Relaxed point defects in ScAl (Pm-3m)

Each is one defect in a periodic cell, named by the atoms that it adds and removes. Nearby atoms may have rearranged, and its site needn't be the most stable one. Unless it was free, the lattice is the bulk crystal's, which may come from another functional.

One Sc vacancy (Al27Sc26), relaxed in r2SCAN:
53
Lattice="10.1106 0 0 0 10.1106 0 0 0 10.1106" pbc="T T T"
Sc 3.439 0 0
Sc 6.671 0 0
Sc 3.312 3.312 0
Sc 6.799 3.312 0
Sc 0 3.439 0
Sc 0 6.671 0
Sc 3.312 6.799 0
Sc 6.799 6.799 0
Al 1.515 1.515 1.515
Al 8.596 1.515 1.515
Al 1.515 8.596 1.515
Al 8.596 8.596 1.515
Al 5.055 5.055 1.636
Al 5.055 1.696 1.696
Al 1.696 5.055 1.696
Al 8.415 5.055 1.696
Al 5.055 8.415 1.696
Sc 3.312 0 3.312
Sc 6.799 0 3.312
Sc 0 3.312 3.312
Sc 3.344 3.344 3.344
Sc 6.766 3.344 3.344
Sc 0 6.799 3.312
Sc 3.344 6.766 3.344
Sc 6.766 6.766 3.344
Sc 0 0 3.439
Al 5.055 1.636 5.055
Al 1.696 1.696 5.055
Al 8.415 1.696 5.055
Al 1.636 5.055 5.055
Al 5.055 5.055 5.055
Al 8.475 5.055 5.055
Al 1.696 8.415 5.055
Al 8.415 8.415 5.055
Al 5.055 8.475 5.055
Sc 0 0 6.671
Sc 3.312 0 6.799
Sc 6.799 0 6.799
Sc 0 3.312 6.799
Sc 3.344 3.344 6.766
Sc 6.766 3.344 6.766
Sc 0 6.799 6.799
Sc 3.344 6.766 6.766
Sc 6.766 6.766 6.766
Al 5.055 1.696 8.415
Al 1.696 5.055 8.415
Al 8.415 5.055 8.415
Al 5.055 8.415 8.415
Al 5.055 5.055 8.475
Al 1.515 1.515 8.596
Al 8.596 1.515 8.596
Al 1.515 8.596 8.596
Al 8.596 8.596 8.596
